Relaxed point defects in AlAgZn6Te2S6 (Cm)

Each is one defect in a periodic cell, named by the atoms that it adds and removes. Nearby atoms may have rearranged, and its site needn't be the most stable one. Unless it was free, the lattice is the bulk crystal's, which may come from another functional.

Zn in place of one S atom (Ag3Al3S17Te6Zn19, charge -3, atomic moments summing to 0.5 μB), loosely relaxed in r2SCAN:
48
Lattice="-6.4563 -3.9996 -6.7874 6.5001 -3.9996 -6.8285 -0.0219 -7.9992 6.8079" pbc="T T T"
S -0.822 -8.02 -11.323
Zn 0.095 -9.951 -10.231
Zn 0.209 -6.153 -10.207
Zn -2.966 -5.776 -8.233
S -0.736 -9.834 -7.991
S -0.59 -6.254 -8.04
Zn 3.224 -5.989 -8.026
Ag -0.117 -12.107 -7.068
Te -3.974 -7.848 -6.982
Al 0.075 -8.037 -6.886
S 2.41 -8.032 -6.873
Te 2.097 -4.034 -6.818
Al 6.37 -4.014 -6.762
Zn -3.604 -3.958 -4.795
S -0.649 -7.98 -4.671
Zn -3.375 -11.927 -4.609
Zn 3.268 -7.98 -4.583
Zn -3.158 -7.806 -4.559
Zn 3.415 -12.006 -4.458
Zn 3.242 -3.999 -4.536
Te -0.812 -12.01 -4.419
Te 5.768 -8.219 -4.246
Te -0.902 -3.977 -4.247
S -3.833 -9.84 -3.588
S 2.496 -9.975 -3.504
S 2.506 -13.992 -3.447
Zn 0.185 -9.858 -3.425
Zn 0.171 -6.123 -3.387
S 2.501 -6.048 -3.443
S -4.019 -5.908 -3.41
Zn -5.509 -10.822 -2.178
Zn -2.892 -10.076 -1.433
Zn -3.124 -5.926 -1.251
Zn 3.094 -10.005 -1.223
S -0.539 -9.738 -1.232
S -0.743 -6.182 -1.207
Zn 3.336 -6.016 -1.249
S -0.951 -1.799 -1.154
S 5.395 -10.252 -1.092
Zn -4.245 -11.894 -0.336
Ag -1.681 -11.963 -0.059
Te -3.915 -8.056 -0.07
S 2.348 -7.938 -0.099
Ag -0.267 -3.954 -0.057
Al 0.004 -7.953 0.008
S -0.67 -7.98 2.208
S 2.445 -9.944 3.246
Zn 0.097 -9.805 3.526

Zn in place of one Te atom (Ag3Al3S18Te5Zn19, charge +2), loosely relaxed in r2SCAN:
48
Lattice="-6.4563 -3.9996 -6.7874 6.5001 -3.9996 -6.8285 -0.0219 -7.9992 6.8079" pbc="T T T"
S -0.698 -8.005 -11.398
Zn 0.168 -6.105 -10.178
S 2.514 -6.018 -10.195
Zn 0.192 -9.904 -10.132
Zn 3.37 -6.303 -8.097
S -0.769 -9.758 -8.014
S -0.722 -6.195 -8.008
Zn -3.132 -5.932 -7.982
Ag -0.259 -12.027 -7.084
Te -4.028 -7.977 -6.752
Al -0.011 -7.999 -6.809
S 2.358 -7.977 -6.808
Al 6.45 -4.002 -6.826
Zn 2.38 -3.987 -6.72
S -0.676 -7.992 -4.586
Zn -3.358 -4.011 -4.566
Zn -3.364 -11.985 -4.476
Zn 3.112 -8.01 -4.495
Te -0.758 -3.99 -4.473
Te -0.829 -12.001 -4.428
Zn 3.383 -11.993 -4.373
Te 5.649 -7.997 -4.421
Zn -3.147 -8.006 -4.349
Zn 3.43 -4.001 -4.114
S 2.455 -10.004 -3.362
Zn 0.107 -9.883 -3.363
S 2.48 -6.005 -3.411
S -3.97 -5.946 -3.372
S -4.007 -10.028 -3.348
Zn 0.135 -6.12 -3.348
Zn 3.341 -9.707 -1.279
S 5.588 -10.264 -1.214
Zn -3.167 -10.053 -1.178
S -0.752 -9.802 -1.186
S -0.787 -6.236 -1.216
Zn -3.149 -5.961 -1.188
Zn 3.324 -6.016 -1.202
S -0.876 -1.76 -1.18
Ag -0.18 -11.999 -0.274
Ag -0.281 -4.005 -0.247
S -4.182 -11.998 -0.03
Al -0.025 -7.999 -0.013
S 2.341 -8.007 -0.015
Te -4.039 -8.001 0.068
S -0.683 -8.001 2.219
S 2.449 -9.991 3.402
Zn 0.092 -9.874 3.477
Zn 0.112 -6.114 3.464

Zn in place of one Te atom (Ag3Al3S18Te5Zn19, charge -2), relaxed in r2SCAN:
48
Lattice="-6.4563 -3.9996 -6.7874 6.5001 -3.9996 -6.8285 -0.0219 -7.9992 6.8079" pbc="T T T"
S -0.405 -7.946 -11.476
Zn 0.127 -9.854 -10.24
Zn 0.271 -6.128 -10.147
S 2.612 -6.106 -10.148
S -0.887 -9.81 -8.083
Zn -2.981 -5.887 -8.06
S -0.65 -6.179 -7.948
Zn 3.159 -5.343 -7.844
Ag -0.361 -12.043 -7.039
Ag 1.086 -4.121 -6.972
Te -4.044 -7.917 -6.874
Al -0.081 -8.092 -6.832
S 2.191 -8.223 -6.746
Zn 2.953 -5.338 -5.277
Te -0.632 -4.007 -4.656
S -0.826 -8.102 -4.608
Zn -3.267 -3.983 -4.579
Zn -3.524 -11.812 -4.5
Zn 2.935 -8.325 -4.491
Zn 3.259 -12.091 -4.357
Te -0.93 -12.032 -4.367
Zn -3.238 -7.967 -4.428
Te 5.521 -8.003 -4.449
Zn -0.08 -6.193 -3.351
S -3.988 -5.947 -3.406
S 2.439 -10.185 -3.256
Zn 0.112 -9.951 -3.301
S -4.052 -9.881 -3.319
S 2.194 -6.477 -3.276
S 5.619 -10.294 -1.229
Zn -3.052 -10.066 -1.192
S -0.962 -6.201 -1.193
Zn 3.181 -6.088 -1.224
Zn -3.332 -5.992 -1.154
S -0.891 -1.699 -1.179
S -0.705 -9.862 -1.103
Zn 3.094 -10.596 -0.904
Ag -0.317 -3.958 -0.259
S -4.009 -11.998 -0.066
Al -6.358 -11.985 -0.042
Al -0.096 -7.955 -0.01
Te -4.118 -8.111 0.054
S 2.182 -7.845 0.062
Zn 3.181 -10.932 1.573
S -0.798 -7.972 2.211
Zn 0.018 -9.862 3.508
S 2.324 -9.683 3.516
Zn 0.04 -6.099 3.483

Zn in place of one Te atom (Ag3Al3S18Te5Zn19, charge -4), relaxed in r2SCAN:
48
Lattice="-6.4563 -3.9996 -6.7874 6.5001 -3.9996 -6.8285 -0.0219 -7.9992 6.8079" pbc="T T T"
S -0.896 -8.004 -11.23
S 2.593 -6.081 -10.234
Zn 0.272 -9.858 -10.126
Zn 0.27 -6.204 -10.13
Zn -2.887 -5.249 -8.192
S -0.632 -9.948 -7.955
S -0.434 -6.379 -7.962
Zn 3.041 -6.03 -7.933
Ag 0.007 -12.166 -6.89
Te -3.758 -7.693 -6.928
Al 0.138 -8.152 -6.807
S 2.473 -8.152 -6.782
S -4.758 -3.981 -6.69
Al 6.037 -3.984 -6.691
Te 2.034 -3.985 -6.643
Zn -3.091 -3.922 -5.029
S -0.628 -8.155 -4.637
Zn 3.429 -12.1 -4.466
Zn -3.383 -11.992 -4.522
Zn 3.221 -8.009 -4.486
Te 5.789 -7.981 -4.463
Zn -3.132 -7.941 -4.438
Te -0.793 -12.048 -4.309
Zn -0.736 -4.005 -4.309
Zn 3.143 -3.969 -4.287
S 2.568 -10.038 -3.46
Zn 0.093 -6.006 -3.535
S -3.986 -9.984 -3.438
S -3.871 -5.901 -3.395
Zn 0.237 -9.887 -3.332
S 2.535 -6.097 -3.333
Zn -0.053 -2.05 -3.297
Zn -2.981 -10.701 -1.351
S 5.407 -10.19 -1.167
S -0.484 -9.613 -1.186
Zn -3.058 -6.091 -1.207
S -0.703 -6.101 -1.18
Zn 3.431 -5.92 -1.197
Zn 3.055 -9.976 -1.148
S -1.144 -1.732 -1.061
Ag 0 -3.851 -0.322
Te -3.795 -8.301 -0.103
Ag -1.199 -11.956 0.007
S 2.442 -7.87 -0.039
Al 0.086 -7.842 -0.006
S -0.638 -7.885 2.219
S 2.403 -9.885 3.427
Zn 0.113 -6.109 3.577

Zn in place of one Te atom (Ag3Al3S18Te5Zn19, charge +1, atomic moments summing to 0.5 μB), relaxed in r2SCAN:
48
Lattice="-6.4563 -3.9996 -6.7874 6.5001 -3.9996 -6.8285 -0.0219 -7.9992 6.8079" pbc="T T T"
S -0.672 -8.011 -11.395
S 2.518 -6.065 -10.282
Zn 0.194 -9.889 -10.152
Zn 0.184 -6.132 -10.201
Zn 3.153 -6.041 -8.074
S -0.753 -9.793 -8.01
S -0.719 -6.244 -8.023
Zn -3.101 -5.927 -7.952
Ag -0.247 -12.054 -7.048
Te -4.007 -7.997 -6.751
Al 0.015 -8.03 -6.813
S 2.358 -7.985 -6.828
Al 6.454 -4.049 -6.82
Zn 2.506 -4.121 -6.638
S -0.67 -8.005 -4.588
Zn -3.309 -4.025 -4.594
Zn 3.083 -8.001 -4.505
Te -0.705 -3.984 -4.514
Zn -3.409 -11.972 -4.435
Te -0.857 -12.003 -4.4
Zn 3.351 -12.012 -4.378
Te 5.632 -8.003 -4.408
Zn -3.135 -8 -4.342
Zn 3.321 -3.859 -4.339
S 2.485 -5.989 -3.425
S -3.954 -5.945 -3.386
S -4.021 -9.998 -3.329
S 2.465 -10.013 -3.34
Zn 0.117 -9.887 -3.349
Zn 0.149 -6.118 -3.346
S 5.585 -10.285 -1.188
Zn -3.157 -10.061 -1.167
S -0.739 -9.826 -1.168
Zn 3.33 -9.741 -1.232
S -0.787 -6.241 -1.211
Zn 3.34 -6.016 -1.249
Zn -3.154 -5.926 -1.194
S -0.933 -1.771 -1.175
Ag -0.056 -12.054 -0.333
Ag -0.276 -3.993 -0.239
S -4.166 -12.002 -0.035
Te -4.026 -7.988 0.049
Al -0.024 -8.008 -0.006
S 2.338 -8.014 0.004
S -0.705 -7.988 2.222
Zn 0.071 -9.856 3.524
S 2.419 -9.916 3.501
Zn 0.09 -6.11 3.484

Zn in place of one Te atom (Ag3Al3S18Te5Zn19, charge -1, atomic moments summing to 0.6 μB), loosely relaxed in r2SCAN:
48
Lattice="-6.4563 -3.9996 -6.7874 6.5001 -3.9996 -6.8285 -0.0219 -7.9992 6.8079" pbc="T T T"
S -0.575 -7.964 -11.498
Zn 0.102 -9.856 -10.242
Zn 0.193 -6.162 -10.151
S 2.558 -6.092 -10.137
S -0.874 -9.791 -8.081
Zn -2.97 -5.9 -8.041
S -0.623 -6.142 -7.922
Zn 3.172 -5.553 -7.872
Ag -0.331 -12.021 -7.056
Te -4.053 -7.908 -6.854
Ag 1.235 -4.033 -6.859
Al -0.076 -8.077 -6.819
S 2.197 -8.253 -6.689
Zn 2.902 -5.472 -5.386
Te -0.642 -4.014 -4.661
S -0.816 -8.093 -4.59
Zn -3.275 -3.983 -4.583
Zn -3.49 -11.811 -4.517
Te 5.521 -8.011 -4.464
Zn 3.284 -12.091 -4.362
Te -0.909 -12.03 -4.386
Zn 2.95 -8.366 -4.416
Zn -3.236 -7.96 -4.412
Zn -0.061 -6.187 -3.353
S -4.013 -5.924 -3.409
S -4.049 -9.898 -3.318
Zn 0.066 -9.944 -3.269
S 2.245 -6.412 -3.323
S 2.414 -10.229 -3.179
S 5.598 -10.266 -1.233
Zn -3.055 -10.071 -1.18
S -0.953 -6.212 -1.205
Zn -3.328 -5.995 -1.164
Zn 3.214 -6.044 -1.221
S -0.886 -1.701 -1.21
S -0.691 -9.899 -1.063
Zn 3.134 -10.334 -0.889
Ag -0.324 -3.959 -0.28
S -4.053 -11.995 -0.065
Al -6.406 -11.976 -0.042
Al -0.087 -7.964 -0.021
S 2.214 -7.847 0.017
Te -4.103 -8.105 0.064
Zn 3.106 -10.908 1.524
S -0.773 -7.977 2.208
Zn 0.038 -9.873 3.484
S 2.368 -9.737 3.469
Zn 0.049 -6.099 3.474

Zn in place of one Te atom (Ag3Al3S18Te5Zn19, charge -3, atomic moments summing to 0.6 μB), loosely relaxed in r2SCAN:
48
Lattice="-6.4563 -3.9996 -6.7874 6.5001 -3.9996 -6.8285 -0.0219 -7.9992 6.8079" pbc="T T T"
S -0.874 -8.004 -11.243
S 2.613 -6.09 -10.264
Zn 0.267 -9.851 -10.114
Zn 0.274 -6.169 -10.141
Zn -2.994 -5.262 -8.177
S -0.436 -6.334 -7.971
Zn 3.055 -6.042 -7.961
S -0.632 -9.91 -7.937
Ag -0.018 -12.17 -6.933
Te -3.762 -7.696 -6.931
Al 0.134 -8.097 -6.799
S 2.471 -8.136 -6.795
S -4.756 -4.001 -6.718
Te 2.072 -3.999 -6.658
Al 6.034 -4.009 -6.717
Zn -3.158 -3.985 -5.005
S -0.603 -7.993 -4.598
Zn 3.421 -12.091 -4.5
Zn -3.373 -11.969 -4.544
Zn 3.189 -8.025 -4.502
Te 5.75 -7.981 -4.402
Zn -3.132 -7.931 -4.444
Zn -0.764 -3.99 -4.351
Te -0.789 -12.01 -4.34
Zn 3.192 -3.983 -4.32
S -4.011 -9.978 -3.463
S 2.56 -10.047 -3.471
Zn 0.229 -9.826 -3.358
S -3.869 -5.892 -3.393
S 2.542 -6.08 -3.338
Zn 0.184 -5.925 -3.322
Zn 0.081 -2.099 -3.176
Zn -2.994 -10.663 -1.378
S 5.408 -10.219 -1.189
Zn 3.064 -9.979 -1.166
S -0.483 -9.654 -1.191
Zn -3.074 -6.077 -1.193
Zn 3.436 -5.925 -1.184
S -0.706 -6.096 -1.127
S -1.108 -1.791 -1.095
Ag 0.006 -3.872 -0.197
Te -3.812 -8.299 -0.132
S 2.444 -7.878 -0.058
Ag -1.269 -12.001 -0.024
Al 0.094 -7.894 -0.004
S -0.624 -7.997 2.225
S 2.411 -9.899 3.392
Zn 0.086 -6.154 3.543

Zn in place of one Ag atom (Ag2Al3S18Te6Zn19, charge +1), loosely relaxed in r2SCAN:
48
Lattice="-6.4563 -3.9996 -6.7874 6.5001 -3.9996 -6.8285 -0.0219 -7.9992 6.8079" pbc="T T T"
S -0.643 -8.014 -11.401
Zn 0.165 -6.114 -10.157
S 2.507 -6.032 -10.186
Zn 0.164 -9.883 -10.141
S -0.791 -9.801 -8.006
S -0.786 -6.226 -8.014
Zn 3.302 -6.055 -7.997
Zn -3.134 -5.89 -8.014
Ag -0.257 -12.072 -7.046
S 2.341 -7.992 -6.853
Te -3.988 -7.996 -6.776
Al -0.017 -8.005 -6.83
Te 2.464 -3.99 -6.769
S -0.695 -7.99 -4.59
Zn 3.046 -8.017 -4.559
Zn -3.406 -12.007 -4.504
Te 5.642 -8 -4.519
Zn -3.396 -4.009 -4.505
Te -0.847 -11.989 -4.395
Zn 3.341 -12.011 -4.369
Te -0.842 -4.004 -4.427
Zn 3.345 -4.008 -4.374
Zn -3.146 -8.006 -4.332
S -4 -10.018 -3.365
S 2.494 -9.974 -3.386
S -3.997 -5.985 -3.357
S 2.471 -6.041 -3.403
S 2.471 -1.987 -3.387
Zn 0.151 -9.876 -3.337
Zn 0.129 -6.101 -3.345
S 5.683 -10.309 -1.253
Zn -3.178 -10.045 -1.173
Zn 3.315 -9.931 -1.199
S -0.802 -9.683 -1.211
Zn 3.3 -6.099 -1.235
Zn -3.189 -5.913 -1.162
S -0.754 -6.049 -1.105
S -0.759 -1.953 -1.102
Ag -0.277 -11.957 -0.273
Zn -0.064 -3.999 -0.128
S -4.139 -12.007 -0.016
Al -0.007 -7.954 0.014
S 2.339 -7.985 -0.036
Al -0.004 -0.052 -0.004
Te -4.034 -7.986 0.061
S -0.684 -8.017 2.243
Zn 0.117 -9.927 3.488
Zn 0.127 -6.124 3.452

Zn in place of one Al atom (Ag3Al2S18Te6Zn19, charge -1), relaxed in r2SCAN:
48
Lattice="-6.4563 -3.9996 -6.7874 6.5001 -3.9996 -6.8285 -0.0219 -7.9992 6.8079" pbc="T T T"
S -0.66 -8.003 -11.312
S 2.498 -6.022 -10.199
Zn 0.152 -9.869 -10.133
Zn 0.157 -6.14 -10.146
S -0.779 -9.782 -7.982
S -0.76 -6.224 -7.989
Zn 3.369 -6.046 -8.032
Zn -3.128 -5.903 -7.959
Ag -0.266 -12.027 -7.024
Al 0.005 -8.004 -6.824
S 2.352 -7.997 -6.846
Te 2.501 -3.994 -6.758
Zn 6.491 -3.997 -6.818
Te -4.025 -7.987 -6.744
S -0.675 -8 -4.597
Zn -3.403 -12.003 -4.49
Zn 3.07 -8.01 -4.528
Zn -3.398 -3.995 -4.544
Te -0.843 -11.998 -4.374
Zn 3.352 -12.008 -4.372
Te 5.625 -7.975 -4.45
Te -0.84 -4.008 -4.392
Zn 3.395 -4.001 -4.353
Zn -3.151 -8.014 -4.348
S 2.467 -9.984 -3.39
S -3.992 -5.974 -3.364
S 2.481 -6.033 -3.37
S 2.488 -1.981 -3.368
S -4.011 -10.021 -3.345
Zn 0.136 -9.878 -3.332
Zn 0.147 -6.117 -3.348
S 5.66 -10.199 -1.256
Zn 3.353 -9.943 -1.219
S -0.793 -9.774 -1.194
S -0.792 -6.256 -1.212
Zn 3.299 -6.054 -1.179
Zn -3.159 -5.925 -1.181
S -0.817 -1.801 -1.223
Zn -3.178 -10.081 -1.145
Ag -0.296 -4.016 -0.271
Ag -0.223 -11.996 -0.214
S -4.046 -11.998 -0.027
Al -0.011 -8.013 -0.009
S 2.335 -8.004 -0.026
Te -4.037 -7.986 0.063
S -0.681 -8.006 2.213
Zn 0.122 -9.907 3.508
Zn 0.087 -6.089 3.476

Al in place of one S atom (Ag3Al4S17Te6Zn18, charge +1), loosely relaxed in r2SCAN:
48
Lattice="-6.4563 -3.9996 -6.7874 6.5001 -3.9996 -6.8285 -0.0219 -7.9992 6.8079" pbc="T T T"
S -0.543 -8.062 -11.513
Zn 0.17 -6.17 -10.265
Zn 0.205 -9.901 -10.158
S 2.489 -5.996 -10.197
Zn -2.662 -6.262 -8.185
S -0.754 -9.798 -8.026
S -0.423 -6.236 -8.004
Zn 3.056 -5.967 -7.921
Ag -0.247 -12.022 -7.007
Al 0.099 -8.087 -6.826
S 2.416 -8.061 -6.798
Te -4.01 -7.876 -6.788
Te 2.192 -3.921 -6.643
Zn 3.637 -4.547 -4.71
S -0.654 -8.029 -4.614
Te -0.699 -4.002 -4.563
Zn -3.422 -11.878 -4.522
Zn 3.153 -8.079 -4.492
Te 5.706 -7.974 -4.519
Te -0.881 -12.014 -4.368
Zn 3.413 -11.999 -4.377
Zn -3.081 -7.941 -4.392
Zn -3.074 -4.006 -3.826
S 2.505 -10.026 -3.405
Zn 0.194 -9.905 -3.384
Zn 0.185 -6.142 -3.395
S 2.532 -6.105 -3.353
S -4.044 -9.951 -3.313
S -3.961 -6.019 -3.275
Zn -2.752 -9.796 -1.343
S -0.77 -6.197 -1.256
S -1.104 -1.791 -1.263
Al -4.24 -12.05 -1.226
S 5.469 -10.153 -1.236
Zn 3.164 -9.957 -1.154
S -0.48 -9.763 -1.161
Zn 3.343 -6.013 -1.153
Zn -3.133 -6.013 -1.071
Ag -0.277 -3.935 -0.36
Ag -1.886 -11.994 -0.263
Al 0.065 -7.904 -0.024
S 2.382 -7.916 -0.008
Te -4.026 -8.123 0.075
S -0.68 -7.922 2.188
Zn -0.071 -9.829 3.482
Zn 0.02 -6.054 3.531
S 2.252 -9.565 3.71
Al -0.157 -8.003 6.565

Al in place of one S atom (Ag3Al4S17Te6Zn18, charge +3), loosely relaxed in r2SCAN:
48
Lattice="-6.4563 -3.9996 -6.7874 6.5001 -3.9996 -6.8285 -0.0219 -7.9992 6.8079" pbc="T T T"
S -0.539 -7.927 -11.539
Zn 0.169 -9.952 -10.209
S 2.492 -6.033 -10.202
Zn 0.103 -6.169 -10.147
S -0.837 -10.005 -8.036
S -0.689 -6.383 -7.956
Zn 1.997 -6.286 -7.969
Zn -3.169 -5.916 -7.98
Al 5.209 -4.768 -7.872
Ag -0.146 -12.176 -6.952
Ag -0.029 -4.146 -7.018
Al -0.124 -8.267 -6.756
S 2.192 -8.235 -6.781
Te -4.115 -7.973 -6.835
Te 2.839 -4.134 -6.818
Al 0.613 -14.684 -6.367
Te 5.658 -7.911 -4.804
S -0.77 -8.046 -4.558
Zn -3.454 -11.991 -4.547
Zn 3.121 -7.969 -4.542
Zn -3.257 -4.026 -4.452
Te -0.882 -12.05 -4.382
Zn 3.386 -12.007 -4.37
Zn -3.201 -7.994 -4.414
Te -0.709 -4.021 -4.391
Zn 3.349 -3.995 -4.238
S 2.507 -9.983 -3.458
S -3.981 -10.01 -3.411
Zn 0.16 -9.887 -3.408
S -3.999 -5.983 -3.386
S 2.464 -6.041 -3.403
Zn 0.097 -6.169 -3.242
Zn 0.143 -1.966 -3.112
S 5.672 -10.491 -1.432
Zn -2.956 -10.134 -1.3
S -0.633 -9.9 -1.202
Zn 3.026 -9.817 -1.249
Zn 3.249 -6.067 -1.23
Zn -3.137 -5.989 -1.244
S -0.8 -6.167 -1.079
Ag -0.219 -2.972 -0.615
S -3.965 -11.87 0.036
Te -3.97 -8.161 0.013
Al -0.068 -8.028 -0.028
S 2.291 -7.982 -0.037
S -0.687 -8.08 2.243
Zn 0.159 -6.049 3.168
S 2.475 -9.959 3.428

Al in place of one S atom (Ag3Al4S17Te6Zn18, charge -1), relaxed in r2SCAN:
48
Lattice="-6.4563 -3.9996 -6.7874 6.5001 -3.9996 -6.8285 -0.0219 -7.9992 6.8079" pbc="T T T"
S -0.578 -7.837 -11.183
Zn 0.113 -9.82 -10.109
S 2.548 -6.069 -10.119
Zn 0.218 -6.016 -9.95
S -0.971 -9.735 -8
Zn 3.477 -6.713 -7.981
Zn -3.222 -5.878 -8.042
S -0.864 -6.168 -7.888
Ag -0.194 -11.863 -7.032
Te 2.884 -4.272 -6.916
Al -0.194 -8.009 -6.775
S 2.09 -8.158 -6.702
Al 0.121 -15.875 -6.603
S -0.847 -8.007 -4.577
Zn -3.33 -11.981 -4.531
Zn 3.053 -8.027 -4.475
Zn -3.304 -3.96 -4.548
Te -0.749 -3.944 -4.53
Te -0.776 -11.972 -4.375
Te 5.622 -7.985 -4.385
Zn -3.318 -7.947 -4.435
Zn 3.435 -3.971 -4.428
Zn 3.38 -12.043 -4.315
Zn 0.108 -6.075 -3.463
S -3.976 -10.003 -3.387
S 2.446 -6.004 -3.44
S -4.022 -5.913 -3.357
S 2.489 -9.998 -3.334
Zn 0.13 -9.836 -3.327
S -0.767 -6.391 -1.325
S 5.783 -10.129 -1.158
Zn -3.083 -10.013 -1.197
Zn 3.42 -9.983 -1.185
S -0.709 -9.881 -1.154
Zn 3.109 -5.992 -1.211
Zn -3.145 -5.925 -1.185
Al -0.676 -1.79 -1.089
Ag -0.963 -4.134 -0.353
Ag 0.197 -12.046 -0.24
Te 2.103 -3.887 -0.06
S -4.007 -11.886 -0.024
Al 0.032 -8.054 -0.041
S 2.378 -8.03 -0.049
Te -3.98 -7.992 0.083
S -0.666 -7.935 2.138
S 2.534 -9.981 3.306
Zn 0.148 -9.787 3.497
Zn 0.139 -6.117 3.498

Al in place of one S atom (Ag3Al4S17Te6Zn18, charge -3), loosely relaxed in r2SCAN:
48
Lattice="-6.4563 -3.9996 -6.7874 6.5001 -3.9996 -6.8285 -0.0219 -7.9992 6.8079" pbc="T T T"
S -0.768 -7.998 -11.428
Zn 0.181 -9.834 -10.197
Zn 0.209 -6.166 -10.23
S 2.525 -5.99 -10.187
S -0.585 -6.303 -8.065
Zn -3.01 -5.856 -8.102
S -0.704 -9.865 -8.015
Zn 3.176 -5.966 -7.986
Ag -0.116 -12.109 -6.999
Al 0.06 -8.055 -6.881
Te -3.898 -8.01 -6.908
S 2.398 -7.996 -6.834
S -0.645 -7.985 -4.652
Zn 3.143 -8.028 -4.554
Zn -3.463 -4.031 -4.602
Zn -3.399 -11.979 -4.504
Te 5.698 -7.989 -4.483
Zn -3.177 -7.934 -4.463
Zn 3.298 -4.007 -4.518
Zn 3.375 -12.054 -4.411
Te -0.83 -11.991 -4.383
Te -0.807 -4.003 -4.276
S 2.511 -9.996 -3.455
S -3.984 -9.936 -3.475
Zn 0.188 -9.846 -3.395
Zn 0.214 -6.124 -3.357
S 2.544 -6.072 -3.409
S -3.976 -6.021 -3.296
Zn 0.183 -1.904 -3.233
S 5.501 -10.202 -1.254
S -0.635 -9.693 -1.254
Zn -3.104 -10.11 -1.241
Zn 3.182 -10.011 -1.201
S -0.716 -6.185 -1.192
Zn 3.363 -6.132 -1.205
Zn -3.099 -5.889 -1.156
S -1 -1.761 -1.205
Ag -0.133 -3.903 -0.297
Al -4.08 -12.015 -0.1
Ag -1.499 -11.988 -0.141
Te 2.105 -11.984 0.015
Te -3.928 -7.959 0.015
Al 0.036 -7.971 -0.026
S 2.369 -8.013 -0.038
S -0.633 -7.994 2.226
S 2.478 -10.008 3.314
Zn 0.139 -6.091 3.522
Al -0.067 -7.999 6.708

Al in place of one S atom (Ag3Al4S17Te6Zn18, charge +2, atomic moments summing to 0.5 μB), loosely relaxed in r2SCAN:
48
Lattice="-6.4563 -3.9996 -6.7874 6.5001 -3.9996 -6.8285 -0.0219 -7.9992 6.8079" pbc="T T T"
S -0.63 -7.994 -11.436
Zn 0.16 -9.942 -10.205
Zn 0.077 -6.18 -10.187
S 2.476 -6.048 -10.243
S -0.846 -9.995 -8.041
S -0.666 -6.372 -7.957
Zn 2.005 -6.284 -8.008
Zn -3.112 -5.92 -7.984
Al 5.172 -4.774 -7.95
Ag -0.141 -12.173 -6.923
Al -0.12 -8.264 -6.767
S 2.195 -8.22 -6.8
Te -4.108 -7.969 -6.838
Te 2.834 -4.163 -6.813
Al 0.602 -14.731 -6.297
S -0.772 -8.042 -4.565
Zn 3.125 -7.997 -4.558
Zn -3.467 -11.995 -4.516
Zn -3.274 -4.043 -4.521
Zn 3.379 -12.004 -4.388
Zn -3.215 -7.992 -4.412
Te -0.721 -4.002 -4.418
Te -0.905 -12.019 -4.342
Zn 3.363 -4.016 -4.223
S -3.995 -10.001 -3.391
S 2.499 -9.985 -3.433
Zn 0.148 -9.872 -3.376
S 2.454 -6.07 -3.414
S -3.991 -5.975 -3.394
S 2.49 -1.978 -3.373
Zn 0.098 -6.152 -3.283
Zn 0.131 -1.968 -3.092
S 5.642 -10.527 -1.427
Zn -3.065 -5.982 -1.267
Zn -3.003 -10.1 -1.248
S -0.658 -9.865 -1.184
Zn 3.099 -9.842 -1.229
Zn 3.241 -6.073 -1.234
S -0.732 -6.135 -1.109
Ag -0.193 -2.924 -0.568
Ag -0.04 -12.112 -0.228
S -3.955 -11.929 -0.023
Te -3.944 -8.056 -0.005
Al -0.057 -8.002 -0.03
S 2.312 -7.993 -0.034
Te -0.829 -3.937 2.04
S -0.681 -8.079 2.227
Zn 0.15 -6.074 3.21

Al in place of one S atom (Ag3Al4S17Te6Zn18, charge -2, atomic moments summing to 0.5 μB), relaxed in r2SCAN:
48
Lattice="-6.4563 -3.9996 -6.7874 6.5001 -3.9996 -6.8285 -0.0219 -7.9992 6.8079" pbc="T T T"
S -0.762 -7.999 -11.418
Zn 0.165 -9.84 -10.171
Zn 0.216 -6.164 -10.237
S 2.527 -6.009 -10.158
Zn -2.924 -5.808 -8.188
S -0.563 -6.284 -8.054
S -0.731 -9.847 -7.994
Zn 3.177 -5.976 -7.957
Ag -0.133 -12.088 -7.01
Al 0.061 -8.054 -6.857
Te -3.905 -7.872 -6.887
S 2.396 -8.04 -6.82
Te 2.151 -3.974 -6.771
Zn -3.399 -11.966 -4.555
S -0.651 -7.989 -4.637
Zn 3.15 -8.027 -4.539
Te 5.7 -7.982 -4.485
Zn -3.421 -4.031 -4.528
Zn 3.303 -4.004 -4.492
Zn 3.38 -12.083 -4.399
Te -0.837 -11.997 -4.386
Zn -3.167 -7.912 -4.434
Te -0.785 -4.001 -4.304
S 2.512 -10.017 -3.474
S -4 -9.946 -3.496
Zn 0.192 -9.859 -3.413
S 2.523 -6.06 -3.407
Zn 0.191 -6.128 -3.345
S -3.99 -6.016 -3.267
Zn -2.992 -10.169 -1.377
S 5.499 -10.195 -1.26
S -0.606 -9.713 -1.252
Zn 3.178 -10 -1.217
S -0.762 -6.194 -1.184
Zn 3.34 -6.031 -1.215
S -0.991 -1.765 -1.218
Zn -3.148 -5.992 -1.118
Ag -0.154 -3.925 -0.305
Ag -1.489 -11.989 -0.176
Al 6.38 -11.992 -0.122
S 2.373 -7.958 -0.073
Al -4.096 -12.006 -0.017
Te -3.93 -8.139 0.009
Al 0.04 -7.961 -0.025
S -0.641 -7.999 2.215
S 2.481 -9.968 3.317
Zn 0.103 -6.093 3.507
Zn 0.155 -9.892 3.557
